Relaxed structures: BaBi on amorphous SiO2

The learned potential PET-MAD made the oxide and the electrode by melting and quenching. DFT then relaxed the atoms toward forces of 0.1 eV/Å.

A periodic stack of oxide and electrode (Ba13Bi12O68Si34), relaxed in r2SCAN:
127
Lattice="10.5 0 0 0 10.5 0 0 0 25.1642" pbc="T T T"
Si 5.306 1.106 0
O 3.644 7.653 0.198
O 3.873 1.775 0.251
O 8.331 3.182 0.349
O 1.621 5.731 0.317
Si 2.054 7.304 0.314
O 6.253 7.732 0.489
O 8.586 9.064 0.538
Si 4.869 8.582 0.714
Si 2.636 2.523 0.926
O 6.404 1.447 1.146
Si 7.635 8.002 1.297
Si 7.752 2.257 1.56
O 8.489 6.632 1.638
O 1.536 8.13 1.609
O 1.774 1.473 1.794
O 3.212 3.684 1.896
O 8.858 1.179 2.102
O 4.697 8.912 2.299
O 7.3 3.277 2.749
O 7.171 8.457 2.789
O 10.328 9.482 2.993
Si 1.341 8.822 3.072
Si 8.627 6.24 3.191
Si 9.57 0.395 3.352
Si 1.795 1.183 3.389
Si 3.355 3.722 3.503
Si 5.704 8.59 3.541
O 2.253 10.117 3.512
O 9.661 5.006 3.676
O 4.911 3.807 3.906
O 0.276 1.327 3.955
O 2.581 5.045 4.016
O 7.229 5.916 3.961
O 2.727 2.32 4.084
Si 6.364 3.114 4.067
O 1.78 7.645 4.128
O 9.42 7.273 4.246
O 6.216 1.567 4.389
O 5.019 7.395 4.375
O 8.495 0.186 4.532
O 6.006 9.658 4.689
Si 9.915 5.917 5.041
Si 2.24 6.317 4.955
Si 6.981 0.358 5.152
O 7.048 3.773 5.391
Si 7.206 5.378 5.511
O 0.837 5.908 5.772
O 3.375 6.474 6.083
Si 4.873 7.336 6.077
O 8.732 5.625 6.158
O 5.987 5.99 6.349
O 7.119 0.451 6.725
Ba 9.479 0.782 7.827
Ba 4.544 4.318 8.171
Ba 5.484 9.9 8.422
Ba 10.009 6.058 8.707
Bi 2.558 1.413 8.753
Bi 7.559 4.244 10.282
Bi 8.278 8.456 10.397
Bi 2.704 5.996 10.684
Bi 7.989 1.146 10.84
Ba 0.506 3.207 11.071
Ba 1.681 9.469 11.288
Ba 4.642 2.235 11.958
Ba 5.839 6.664 12.225
Bi 10.134 6.876 12.663
Bi 2.48 5.062 13.837
Bi 5.141 9.743 13.786
Ba 8.805 9.956 13.876
Bi 1.34 1.664 14.015
Ba 8.635 3.911 13.968
Bi 2.414 8.531 14.506
Bi 5.158 4.13 14.917
Bi 9.021 6.952 15.587
Ba 5.504 7.252 16.336
Ba 3.657 1.185 16.425
Ba 1.241 8.288 17.761
O 2.415 10.464 18.569
O 7.578 0.357 19.237
O 2.909 2.421 19.332
O 4.63 4.545 19.295
Si 4.339 8.512 19.283
O 5.472 2.11 19.54
O 9.824 9.359 19.524
O 5.281 9.929 19.54
O 5.384 7.139 19.591
Si 2.483 0.909 19.834
Si 6.152 0.721 19.989
Si 4.248 3.107 19.958
Si 8.36 9.818 20.188
Si 5.071 5.747 20.324
O 1.01 0.879 20.562
O 3.48 8.552 20.749
O 7.387 8.681 20.807
Si 0.085 10.11 20.829
O 3.525 0.599 21.088
O 6.304 5.118 21.242
O 3.782 5.89 21.333
O 9.153 0.094 21.424
O 6.709 1.002 21.52
O 3.93 3.326 21.546
O 0.74 8.918 21.695
Si 3.784 9.681 21.87
Si 6.675 8.519 22.289
Si 3.635 4.682 22.412
O 5.326 9.455 22.401
O 6.118 7.096 22.74
Si 6.274 5.5 22.847
O 8.176 2.849 22.879
Si 7.226 1.529 22.967
O 2.169 4.752 23.079
O 2.704 9.719 23.122
O 7.971 8.712 23.245
Si 1.196 9.105 23.25
O 4.887 4.868 23.46
O 5.836 1.749 23.779
O 7.556 5.127 23.763
O 10.423 9.875 23.944
O 8.076 0.598 24.006
O 10.126 4.467 24.022
Si 8.59 3.897 24.069
O 1.332 7.758 24.1
Si 8.816 9.689 24.209
Si 1.22 4.567 24.393
O 1.633 3.138 25.006
O 5.059 10.001 25.122

A periodic stack of oxide and electrode (Ba13Bi12O68Si34), relaxed in r2SCAN:
127
Lattice="10.5 0 0 0 10.5 0 0 0 25.8495" pbc="T T T"
O 3.567 0.202 0.07
O 2.57 3.913 0.637
O 10.061 7.894 1.048
O 5.253 8.884 1.031
Si 0.511 6.608 1.289
Si 6.618 8.072 1.251
Si 4.167 10.012 1.38
O 10.129 5.26 1.548
O 7.824 9.108 1.523
O 1.597 1.684 1.935
O 10.037 10.422 1.931
O 2.916 9.214 2.025
Si 2.345 3.145 2.071
Si 9.342 8.964 2.05
O 4.89 0.668 2.237
O 9.747 2.616 2.438
O 6.452 7.071 2.534
Si 0.156 1.254 2.597
O 1.442 7.059 2.553
Si 10.247 4.148 2.726
O 3.738 2.934 2.837
O 1.353 4.03 3.017
O 3.922 6.956 3.142
Si 2.672 7.986 3.051
Si 4.578 1.679 3.453
O 9.356 8.382 3.563
Si 5.367 7.419 3.716
O 9.398 4.781 3.904
O 5.932 2.332 4.067
O 5.381 8.984 4.132
O 0.313 0.873 4.178
O 3.662 0.841 4.504
O 2.498 8.747 4.48
Si 8.928 8.311 5.138
O 7.215 4.528 5.339
Si 8.777 5.087 5.342
O 5.607 6.937 5.281
Si 3.181 9.998 5.301
Si 6.559 2.962 5.437
O 7.478 8.919 5.415
O 8.965 6.703 5.599
Si 0.334 0.268 5.678
O 7.889 2.085 5.813
Si 5.861 8.606 5.837
O 10.005 9.354 5.872
O 1.876 0.032 6.162
O 4.407 9.541 6.297
O 9.602 4.085 6.37
O 5.441 2.98 6.568
O 10.22 1.406 6.71
Si 9.008 2.575 6.925
Ba 5.469 5.361 7.517
Ba 5.069 1.004 8.311
Bi 6.61 8.409 8.549
Ba 1.038 3.979 8.738
Ba 9.599 10.216 9.137
Bi 8.107 3.052 9.354
Bi 1.666 7.59 10.019
Bi 2.317 0.856 10.706
Bi 3.925 3.651 10.745
Ba 8.696 6.507 10.934
Ba 4.73 7.539 11.711
Bi 1.583 5.186 11.942
Bi 7.944 9.911 12.338
Ba 9.579 2.507 12.776
Bi 6.489 4.454 12.807
Ba 1.004 9.024 13.325
Ba 4.65 1.287 13.486
Bi 8.968 5.853 14.578
Bi 4.036 7.852 15.236
Ba 7.42 8.891 15.416
Bi 1.436 1.427 15.539
Ba 1.683 4.992 15.554
Ba 6.024 5.138 16.326
Bi 4.021 2.413 16.821
Ba 3.027 9.781 17.82
O 0.19 3.197 18.563
O 4.964 0.677 19.454
O 6.02 5.642 19.486
O 2.275 1.784 19.589
O 8.473 4.29 19.599
O 0.053 0.526 19.73
Si 0.708 2.038 19.675
Si 3.914 2.075 19.689
Si 10.079 4.118 19.794
O 10.425 8.28 19.81
O 4.476 3.597 19.982
O 0.153 5.618 20.139
Si 7.451 5.357 20.275
O 8.305 6.714 20.474
Si 5.191 4.805 20.725
Si 9.912 6.972 20.662
Si 0.039 9.7 20.665
O 0.117 3.017 20.889
Si 4.862 0.279 21.052
O 4.03 9.356 21.12
O 3.967 1.583 21.374
O 6.649 4.62 21.511
O 1.43 9.558 21.492
O 9.205 9.653 21.609
O 4.163 5.564 21.692
O 6.207 0.19 21.955
Si 2.821 9.091 22.193
O 10.105 7.351 22.252
O 2.807 7.537 22.644
Si 9.16 8.566 22.858
O 10.432 1.51 23.053
Si 3.833 6.347 23.087
O 7.765 7.83 23.207
O 3.136 9.986 23.475
Si 6.335 0.379 23.577
O 5.224 6.992 23.633
O 7.827 0.945 23.945
Si 9.438 0.684 24.108
O 5.058 1.271 24.063
O 9.64 9.543 24.08
O 3.139 5.33 24.158
Si 6.469 7.862 24.202
O 2.359 1.81 24.298
Si 0.795 2.223 24.3
O 6.097 9.436 24.273
Si 3.549 0.726 24.42
O 0.885 3.846 24.492
Si 2.004 4.813 25.232
O 10.236 1.447 25.357
O 6.863 7.312 25.676
O 1.378 6.202 25.818

A periodic stack of oxide and electrode (Ba13Bi12O68Si34), relaxed in r2SCAN:
127
Lattice="10.5 0 0 0 10.5 0 0 0 26.0131" pbc="T T T"
O 3.401 2.062 0.035
O 3.084 6.584 0.156
Si 2.504 5.112 0.416
Si 1.075 9.34 0.381
O 0.229 1.921 0.515
O 0.446 7.888 0.594
Si 10.306 6.425 0.745
O 0.968 5.307 0.921
O 3.328 4.223 1.504
O 5.929 8.107 1.457
Si 3.421 2.593 1.585
O 0.979 10.224 1.733
Si 0.723 1.314 1.949
O 9.236 6.522 1.938
O 4.743 1.977 2.264
O 2.091 2.064 2.362
O 6.559 0.029 2.558
Si 6.36 8.911 2.796
O 10.073 1.491 3.086
Si 5.794 1.285 3.272
O 7.798 8.305 3.326
Si 8.921 7.111 3.407
O 5.033 8.763 3.748
O 6.756 2.463 3.865
O 10.386 7.376 4.119
O 8.242 5.906 4.24
O 9.85 3.736 4.428
O 2.687 10.434 4.369
O 5.101 0.631 4.596
Si 9.908 2.128 4.559
O 3.951 3.775 4.56
Si 4.186 9.768 4.706
O 1.951 5.599 4.934
Si 9.016 4.892 5.224
Si 0.762 6.648 5.336
O 0.714 1.632 5.394
Si 7.175 2.688 5.428
Si 3.497 5.205 5.371
O 8.565 1.726 5.469
O 4.51 6.38 5.467
Si 2.083 0.778 5.635
O 7.773 4.121 5.946
Si 4.214 3.001 5.989
O 10.092 5.745 6.092
O 3.889 9.089 6.139
O 1.434 7.795 6.221
O 3.226 1.748 6.265
O 5.787 2.57 6.302
O 3.685 4.302 6.847
O 1.665 10.253 6.818
Si 2.482 8.785 7.046
Ba 5.691 6.495 7.704
Ba 10.076 1.046 8.093
Bi 7.587 9.288 8.774
Bi 3.147 8.225 9.495
Ba 4.924 0.936 9.663
Bi 9.698 3.684 10.266
Ba 10.214 7.225 10.278
Bi 1.534 0.003 10.777
Bi 6.751 4.493 10.805
Bi 6.695 7.801 11.327
Ba 8.457 0.481 11.88
Ba 2.045 3.233 12.594
Bi 5.647 2.33 12.903
Ba 3.484 9.273 13.457
Ba 8.708 5.039 13.606
Bi 1.633 6.39 14.416
Bi 10.225 1.599 14.495
Ba 4.489 4.493 15.663
Bi 2.414 1.3 15.942
Ba 7.156 1.697 16.232
Ba 10.417 9.127 16.467
Ba 0.432 4.072 16.966
Bi 7.697 5.411 16.983
O 8.846 0.388 17.712
Bi 4.535 2.33 18.635
Si 9.191 0.828 19.183
O 9.916 2.369 19.233
O 0.171 7.547 19.829
O 10.32 10.26 19.787
O 0.548 4.731 19.975
Ba 6.446 4.803 20.021
O 7.911 0.998 20.167
Si 6.257 1.243 20.292
Si 10.268 3.332 20.465
O 5.668 10.2 20.547
Si 0.609 6.223 20.697
Si 10.409 8.942 20.708
O 8.949 3.907 21.306
O 2.078 6.552 21.323
O 8.959 8.823 21.408
O 0.615 2.473 21.549
O 3.856 8.5 21.639
O 6.184 1.984 21.83
O 1.175 8.965 21.757
O 10.026 6.179 21.91
Si 5.16 9.446 21.865
Si 2.413 7.951 22.129
O 6.427 8.497 22.337
Si 9.363 4.871 22.585
Si 7.983 8.871 22.678
O 4.76 0.085 22.971
Si 5.41 1.577 23.185
Si 0.533 2.618 23.162
O 0.034 4.145 23.428
O 8.055 5.284 23.437
O 8.01 10.333 23.361
O 4.368 2.74 23.621
O 2.481 7.654 23.726
O 1.909 2.176 23.832
O 8.562 7.827 23.76
O 9.933 1.709 23.895
O 6.342 1.446 24.511
Si 3.129 2.833 24.646
Si 8.219 6.481 24.556
Si 7.391 0.27 24.802
O 2.675 4.345 25.003
O 4.776 8.071 24.971
Si 3.208 7.845 25.168
O 0.267 10.121 25.232
Si 10.011 1.046 25.36
O 9.486 6.037 25.43
O 6.92 6.732 25.464
O 6.841 9.443 25.497
O 8.49 0.841 25.826
Si 6.106 8.079 25.872
O 2.603 9.141 25.922

A periodic stack of oxide and electrode (Ba13Bi12O68Si34), relaxed in r2SCAN:
127
Lattice="10.5 0 0 0 10.5 0 0 0 24.9708" pbc="T T T"
Si 1.643 2.553 0.032
O 3.773 8.982 0.116
Si 7.716 4.355 0.241
O 6.381 5.27 0.219
Si 4.894 5.647 0.671
O 0.304 3.091 0.775
O 9.032 5.108 0.805
O 8.303 8.912 0.879
O 2.909 2.484 1.025
O 7.472 3.102 1.247
O 1.083 5.531 1.406
Si 10.351 4.471 1.48
O 4.8 7.021 1.546
Si 3.822 8.325 1.611
O 4.411 4.535 1.787
O 5.268 2.042 2.082
Si 3.964 2.991 2.092
O 2.384 7.745 2.087
Si 9.21 8.844 2.212
O 10.149 10.175 2.214
O 10.223 7.579 2.272
Si 1.121 6.804 2.418
Si 6.748 2.511 2.555
O 4.359 9.338 2.746
O 1.237 1.633 3.144
O 10.064 4.234 3.066
O 7.653 1.334 3.207
Si 0.416 0.272 3.486
O 6.935 6.46 3.461
O 8.256 8.839 3.511
O 3.346 3.089 3.606
O 6.501 3.604 3.765
O 1.273 6.081 3.898
O 1.361 9.692 4.183
Si 2.07 2.364 4.34
Ba 4.745 5.806 4.261
Si 7.329 7.735 4.278
Si 4.73 9.524 4.34
Si 0.291 4.836 4.39
O 9.85 0.697 4.629
O 5.178 0.533 4.687
Si 8.362 1.22 4.672
O 5.894 8.456 4.716
O 1.216 3.61 5.011
O 8.465 2.744 5.289
Si 7.027 3.503 5.333
O 3.495 9.166 5.307
O 2.399 1.238 5.448
O 9.733 5.34 5.466
O 8.049 7.408 5.73
Si 2.105 10.024 5.657
O 7.494 0.402 5.757
O 7.12 4.985 5.909
Si 5.929 0.897 6.118
O 5.977 2.552 6.118
Si 8.474 5.937 6.392
O 5.498 0.136 7.41
Ba 0.063 2.387 7.645
Bi 0.843 9.417 7.776
Ba 7.749 9.129 8.098
Bi 8.655 5.294 8.94
Ba 1.939 6.653 9.599
Ba 4.521 0.42 9.84
Bi 2.452 3.224 9.765
Bi 7.948 1.745 10.102
Ba 5.785 4.558 11.022
Bi 8.616 7.469 11.065
Ba 0.339 0.113 11.324
Bi 4.648 7.831 11.698
Bi 3.097 2.541 12.611
Ba 10.08 3.969 12.601
Bi 1.044 7.364 12.629
Bi 7.073 1.397 13.095
Ba 7.373 8.12 14.12
Ba 2.766 9.92 14.23
Bi 6.963 4.126 14.443
Bi 9.629 0.726 14.61
Ba 3.713 5.695 14.559
Bi 4.953 8.579 16.555
Ba 6.676 1.341 16.868
O 5.262 3.833 17.981
O 4.669 1.322 18.779
O 7.691 3.288 18.883
Si 4.322 2.849 19.03
O 2.707 3.094 18.962
Si 6.318 4.166 19.222
O 10.459 3.347 19.304
Ba 3.413 9.735 19.289
O 6.792 5.668 19.621
O 9.102 1.166 19.707
Si 1.342 2.442 19.715
Si 8.996 2.788 19.746
O 0.499 9.399 19.666
O 8.922 7.32 19.818
O 5.255 3.493 20.296
Si 10.299 0.292 20.462
Si 9.985 8.354 20.497
Si 7.66 6.631 20.596
O 1.681 2.966 21.245
O 6.758 7.837 21.25
O 9.237 9.607 21.184
O 8.603 3.217 21.259
O 0.365 7.471 21.557
O 8.207 5.758 21.848
O 0.344 0.832 21.949
O 2.494 5.283 22.087
Si 1.469 4.047 22.364
Si 8.841 4.356 22.359
O 5.011 9.573 22.517
O 10.432 4.533 22.568
Si 6.402 8.633 22.599
O 3.348 7.64 22.737
Si 0.488 7.808 23.141
Si 2.78 6.247 23.331
O 1.214 9.254 23.309
O 7.498 9.51 23.338
Si 0.519 0.215 23.424
Si 4.335 8.547 23.624
O 8.073 3.896 23.709
O 1.997 3.555 23.812
O 5.729 7.675 23.772
O 9.525 7.9 23.816
O 1.345 6.697 23.945
O 9.634 0.044 24.238
Si 8.726 9.221 24.319
O 1.465 1.094 24.378
O 3.807 5.69 24.454

A periodic stack of oxide and electrode (Ba13Bi12O68Si34), relaxed in r2SCAN:
127
Lattice="10.5 0 0 0 10.5 0 0 0 25.4361" pbc="T T T"
O 6.081 4.016 0.297
Si 1.072 5.756 0.342
O 7.767 9.682 0.52
O 1.543 1.472 0.606
Si 0.656 2.855 0.687
O 4.874 7.893 0.755
O 1.168 9.358 0.935
O 1.347 4.282 0.958
O 0.56 6.817 1.466
Si 5.937 4.902 1.636
O 4.424 5.495 1.646
O 7.175 6.024 1.673
O 10.006 2.773 1.842
Si 4.259 7.084 2.012
Si 1.29 8.16 2.026
Si 7.951 10.086 2.051
O 6.939 0.855 2.263
O 2.792 7.679 2.326
O 9.486 0.025 2.396
O 6.432 4.307 3.1
O 7.625 8.854 3.071
Si 7.591 5.521 3.205
Si 9.818 3.394 3.331
O 9.072 4.824 3.329
O 5.158 7.182 3.329
O 5.294 9.61 3.312
O 0.607 8.749 3.405
Si 5.893 0.583 3.465
Si 10.48 10.238 3.638
O 1.15 0.858 3.842
O 4.706 1.646 3.78
Si 6.234 8.282 3.845
O 0.807 3.467 4.027
O 8.968 2.353 4.259
O 7.437 6.704 4.267
O 6.854 0.634 4.799
Si 1.323 2.159 4.852
O 9.588 10.358 5.043
Si 4.202 1.51 5.329
O 2.807 2.321 5.444
O 6.142 8.547 5.467
Si 9.31 1.434 5.555
O 4.083 10.476 5.811
O 0.269 1.921 6.085
Ba 8.602 7.907 6.168
Si 6.657 1.038 6.344
O 5.391 2.12 6.354
Si 4.976 9.167 6.62
O 8.177 1.55 6.712
O 6.23 10.314 7.294
Bi 6.525 6.473 8.858
Ba 4.46 1.347 9.048
Bi 9.603 6.411 9.207
Ba 8.579 3.279 10.543
Bi 5.237 4.531 10.72
Bi 5.15 8.455 10.654
Bi 1.468 1.919 10.793
Ba 10.355 9.479 10.76
Ba 1.811 5.305 11.347
Bi 6.995 0.286 11.365
Ba 7.665 7.195 12.545
Ba 3.831 0.17 12.862
Bi 8.619 4.01 14.029
Ba 0.299 1.306 14.075
Bi 1.654 8.135 14.078
Ba 5.238 4.988 14.31
Ba 6.887 1.098 15.235
Bi 5.459 8.346 15.274
Bi 9.154 8.522 15.354
Bi 3.264 2.529 15.518
Ba 0.659 5.383 15.84
Ba 2.754 9.879 16.907
Bi 9.641 0.136 17.489
Ba 7.325 7.896 18.231
O 9.248 4.024 18.432
O 1.026 5.485 18.682
O 1.284 2.817 18.808
Si 0.282 4.039 19.086
O 2.346 0.312 19.614
O 2.316 7.936 19.606
Si 1.725 6.397 19.912
Si 1.494 1.719 20.037
Si 8.631 4.335 19.968
O 8.431 5.954 20.021
Si 9.758 10.07 20.133
O 9.027 8.352 20.223
O 0.038 1.171 20.383
O 2.861 5.346 20.432
O 7.321 3.618 20.536
Si 2.058 9.388 20.454
O 10.13 4.046 20.616
O 8.336 0.08 20.814
O 0.482 6.618 20.896
Si 9.397 6.967 20.937
O 0.554 9.382 20.983
O 2.317 2.696 21.111
O 4.752 3.592 21.253
Si 3.194 4.053 21.416
Si 6.25 3.151 21.709
O 3.07 9.522 21.698
O 6.49 1.555 21.922
Si 7.885 0.733 22.186
O 8.966 6.594 22.439
O 9.04 1.763 22.705
O 2.899 4.741 22.878
O 2.337 7.48 23.031
O 6.541 3.876 23.108
Si 2.791 9.052 23.225
O 7.774 10.112 23.35
Si 3.065 6.152 23.674
O 4.635 6.504 23.846
Si 9.152 6.402 24.034
O 4.189 9.1 24.019
O 1.766 10.066 23.979
O 6.607 8.046 24.217
Si 9.365 1.906 24.273
O 8.097 5.292 24.549
O 0.08 5.816 24.508
Si 7.863 8.999 24.52
O 0.019 2.974 24.628
Si 7.21 3.938 24.581
Si 5.081 7.879 24.604
O 9.091 7.939 24.574
O 9.965 0.488 24.878
O 8.011 2.551 24.906
O 2.516 6.147 25.189
Si 1.001 0.084 25.328

A periodic stack of oxide and electrode (Ba13Bi12O68Si34), relaxed in r2SCAN:
127
Lattice="10.5 0 0 0 10.5 0 0 0 24.1129" pbc="T T T"
Si 6.462 5.197 0.433
O 8.892 2.987 0.541
Si 3.72 6.273 0.564
O 5.297 9.948 0.693
Si 4.018 0.454 0.911
O 2.89 4.892 0.872
O 7.855 10.127 0.857
O 5.226 6.007 1.031
Si 0.198 7.446 1.028
O 0.559 5.868 1.123
O 9.076 7.516 1.119
O 2.722 10.067 1.304
O 0.84 3.158 1.366
O 3.192 7.471 1.478
Si 1.48 4.647 1.628
O 7.63 5.216 1.567
Si 9.844 2.62 1.786
O 4.161 1.546 2.126
O 9.687 1.02 2.185
Si 8.278 6.563 2.157
O 0.927 8.339 2.202
Si 2.515 8.736 2.175
Si 8.206 0.269 2.303
O 7.27 1.554 2.632
O 7.086 7.37 2.88
O 9.373 3.532 3.045
O 9.449 6.248 3.232
O 5.609 3.475 3.302
O 1.594 4.701 3.257
Si 4.412 2.323 3.522
O 3.259 9.044 3.609
O 7.912 9.726 3.553
Si 6.731 2.396 3.881
O 3.424 6.531 4.123
Si 7.224 8.344 4.163
O 3.05 2.77 4.276
O 5.474 1.507 4.561
Si 1.825 3.8 4.585
Si 4.027 8.004 4.618
Si 9.385 3.575 4.66
O 5.641 8.342 4.731
Si 9.584 6.539 4.799
O 7.913 2.821 4.948
O 0.417 3.051 5.013
O 8.4 7.637 5.142
O 0.64 6.977 5.158
Si 2.246 6.505 5.319
O 9.262 5.038 5.428
O 2.176 4.916 5.756
O 3.044 7.822 6.011
Ba 0.687 9.499 7.26
Ba 5.977 1.841 7.36
Ba 8.643 5.135 8.545
Bi 7.705 9.606 8.572
Bi 3.238 0.66 8.805
Bi 9.335 1.676 8.846
Ba 2.207 3.823 9.059
Bi 0.883 7.087 9.691
Bi 5.491 4.815 9.778
Ba 4.505 8.137 9.776
Ba 6.412 1.569 11.227
Ba 0.819 10.318 11.25
Ba 8.189 7.138 11.673
Bi 9.853 3.452 11.769
Ba 2.372 5.875 12.761
Bi 5.529 8.949 13.415
Bi 8.456 10.26 13.533
Bi 2.417 9.272 14.32
Bi 9.478 5.282 14.387
Ba 0.734 2.176 15.005
Bi 9.952 8.326 15.058
Bi 3.751 3.999 15.519
Ba 6.371 6.478 15.983
Ba 5.325 0.702 16.231
Ba 1.73 6.424 16.797
O 7.152 0.908 17.756
O 9.376 1.979 18.605
Si 6.629 8.67 18.667
O 1.695 2.015 18.853
O 6.238 6.989 18.864
Si 7.784 1.622 18.984
O 4.412 2.522 19.147
O 7.023 3.046 19.337
Si 0.179 2.1 19.512
O 1.34 5.851 19.472
Si 2.991 2.235 19.855
O 7.892 8.745 19.909
O 5.692 9.599 19.851
Si 5.584 3.307 19.994
O 5.293 4.894 20.062
O 0.079 3.575 20.245
Si 6.194 6.224 20.282
O 7.691 0.821 20.441
O 0.187 0.873 20.542
Si 1.322 4.545 20.558
O 2.622 3.61 20.665
O 3.063 7.419 20.677
O 7.661 5.733 20.818
Si 1.567 6.878 20.779
Si 7.041 9.853 20.766
O 3.198 1.008 20.886
O 0.592 8.118 21.056
O 5.529 7.221 21.395
O 5.412 2.745 21.531
O 1.328 5.606 21.807
Si 4.091 7.732 21.897
Si 0.15 0.667 22.123
Si 3.126 0.246 22.304
O 7.828 2.974 22.258
Si 8.321 5.939 22.276
O 3.874 9.301 22.277
O 8.977 7.386 22.357
Si 10.197 8.391 22.396
O 6.834 9.667 22.42
O 9.661 9.923 22.447
O 1.559 0.108 22.654
O 10.312 2.125 22.747
O 9.424 4.807 22.738
Si 6.346 2.724 22.834
Si 9.176 3.234 23.076
O 3.667 6.781 23.148
O 7.096 5.993 23.313
O 3.718 1.108 23.563
O 6.414 1.377 23.665
O 0.613 8.055 23.703
Si 6.63 10.317 23.897
O 5.936 3.791 23.983

A periodic stack of oxide and electrode (Ba13Bi12O68Si34), relaxed in r2SCAN:
127
Lattice="10.5 0 0 0 10.5 0 0 0 25.8678" pbc="T T T"
O 2.494 7.033 0.054
O 7.119 7.149 0.329
O 5.489 5.009 0.555
Si 3.539 8.123 0.64
Si 5.269 3.464 0.982
O 9.405 3.564 1.065
O 7.37 9.709 1.104
O 6.749 2.833 1.173
Si 0.284 4.439 1.156
Si 6.024 6.381 1.233
O 4.749 7.363 1.402
O 1.601 3.555 1.476
O 2.831 9.112 1.695
Si 8.199 2.86 1.908
O 2.607 1.246 2.05
O 8.627 1.322 2.16
O 4.224 3.385 2.231
O 0.051 5.512 2.339
Si 2.696 2.82 2.409
Si 7.938 10.384 2.461
O 6.789 5.998 2.609
Si 2.469 10.287 2.73
O 9.001 9.337 3.059
O 7.933 3.668 3.294
O 0.981 10.057 3.283
O 6.742 0.125 3.53
Si 7.479 5.141 3.799
Si 10.408 6.024 3.864
O 0.283 7.584 3.898
Si 10.336 9.132 3.944
O 2.32 3.088 3.958
O 3.487 10.282 3.986
O 8.848 5.835 4.344
O 4.642 7.155 4.457
O 0.996 5.245 4.784
O 6.29 5.01 4.923
Si 6.624 0.037 5.15
Si 2.142 4.161 5.16
Si 4.916 5.774 5.33
O 3.608 4.856 5.42
Si 3.758 0.139 5.527
O 6.393 8.952 5.531
O 10.075 9.527 5.471
O 5.245 0.803 5.611
Si 5.05 8.097 5.748
O 7.952 0.604 5.844
O 2.58 0.907 6.292
O 3.901 9.14 6.258
O 10.404 1.386 6.409
Si 9.38 0.084 6.54
O 1.682 3.367 6.474
O 5.23 6.731 6.695
Si 1.352 1.863 7.004
Ba 2.249 9.62 8.534
O 1.402 1.638 8.563
Bi 9.22 8.911 8.642
Ba 6.297 6.746 9.391
Bi 3.012 7.085 10.506
Ba 10.184 1.479 10.677
Bi 7.463 9.703 10.95
Bi 6.261 4.248 11.828
Bi 2.525 9.936 11.883
Ba 2.753 3.904 12.016
Ba 10.433 7.617 12.154
Bi 9.29 4.363 12.999
Ba 5.005 7.877 13.232
Ba 7.313 1.407 13.825
Bi 0.372 0.085 14.475
Bi 3.676 1.159 14.639
Bi 2.026 6.031 14.69
Ba 5.044 4.544 15.266
Ba 9.513 7.371 16.038
Ba 1.195 3.152 16.519
Ba 3.016 8.904 16.756
Bi 8.98 1.084 16.877
Bi 6.118 7.249 16.95
Bi 5.067 1.658 17.286
O 9.556 5.789 18.128
Ba 7.444 4.223 18.421
Si 0.443 8.873 18.892
Ba 7.024 9.752 18.98
O 1.768 9.995 19.399
O 1.132 2.208 19.5
Si 10.169 6.116 19.556
O 0.638 7.399 19.742
O 0.569 4.807 19.994
O 9.694 9.403 19.979
Si 1.724 0.854 20.27
Si 0.446 3.31 20.504
O 9.377 2.913 20.631
O 8.863 6.194 20.629
O 3.016 1.517 21.062
O 6.84 2.638 21.13
O 3.765 6.781 21.411
Si 9.842 10.084 21.424
O 0.644 0.529 21.476
O 8.485 0.506 21.524
O 6.576 7.379 21.514
Si 8.35 2.094 21.556
O 3.609 4.152 21.827
O 1.185 3.195 21.946
Si 7.854 6.389 21.863
Si 2.746 2.778 22.081
O 7.11 5.005 22.233
Si 5.091 7.373 22.206
Si 6.84 3.482 22.58
Si 3.575 5.599 22.569
O 4.796 8.872 22.731
O 9.84 9.137 22.705
O 8.232 2.735 23.066
O 8.622 6.895 23.19
O 4.924 6.188 23.362
O 5.597 3.191 23.517
O 3.105 2.302 23.58
O 2.37 5.59 23.648
Si 9.647 7.989 23.805
O 5.082 0.644 24.017
O 0.581 7.363 24.132
Si 4.574 2.145 24.218
Si 5.121 9.549 24.167
O 6.625 9.126 24.539
Si 1.528 6.286 24.855
O 9.058 8.588 25.192
O 4.091 9.037 25.291
O 0.603 5.202 25.631
O 4.503 2.579 25.749
Si 7.551 8.647 25.766
